Relaxed crystal structures

FeAs (Pnma), relaxed in PBE:
{"group": "Pnma", "cell": {"a": 5.464, "b": 3.276, "c": 6.039}, "sites": [["Fe", "4c", 0.0014, 0.25, 0.2014], ["As", "4c", 0.2005, 0.25, 0.5731]]}

NaFeAs (P4/nmm), relaxed in PBE:
{"group": "P4/nmm", "origin": 1, "cell": {"a": 3.976, "c": 6.931}, "sites": [["Fe", "2a", 0, 0, 0], ["Na", "2c", 0, 0.5, 0.3485], ["As", "2c", 0, 0.5, 0.8037]]}

KFeAs (P4/nmm), relaxed in PBE:
{"group": "P4/nmm", "origin": 1, "cell": {"a": 3.946, "c": 10.784}, "sites": [["Fe", "2a", 0, 0, 0], ["K", "2c", 0, 0.5, 0.2922], ["As", "2c", 0, 0.5, 0.874]]}

BaFeAs2 (P21/m), relaxed in PBE:
{"group": "P2_1/m", "cell": {"a": 4.129, "b": 4.013, "c": 11.588, "beta": 88.37}, "sites": [["Ba", "2e", 0.2696, 0.25, 0.2321], ["Fe", "2e", 0.7497, 0.25, 0.5018], ["As", "2e", 0.241, 0.25, 0.6112], ["As", "2e", 0.8035, 0.25, 0.0048]]}

Mn5Fe3As4 (P-42m), relaxed in PBE:
{"group": "P-42m", "cell": {"a": 5.263, "c": 5.878}, "sites": [["Mn", "1a", 0, 0, 0], ["Fe", "1d", 0.5, 0.5, 0], ["Fe", "2e", 0.5, 0, 0], ["Mn", "4n", 0.2474, 0.2474, 0.3282], ["As", "4n", 0.2562, 0.2562, 0.7452]]}

Na4Fe3As4 (P-42m), relaxed in PBE:
{"group": "P-42m", "cell": {"a": 5.764, "c": 6.629}, "sites": [["Fe", "1d", 0.5, 0.5, 0], ["Fe", "2e", 0.5, 0, 0], ["Na", "4n", 0.2437, 0.2437, 0.3418], ["As", "4n", 0.252, 0.252, 0.8135]]}
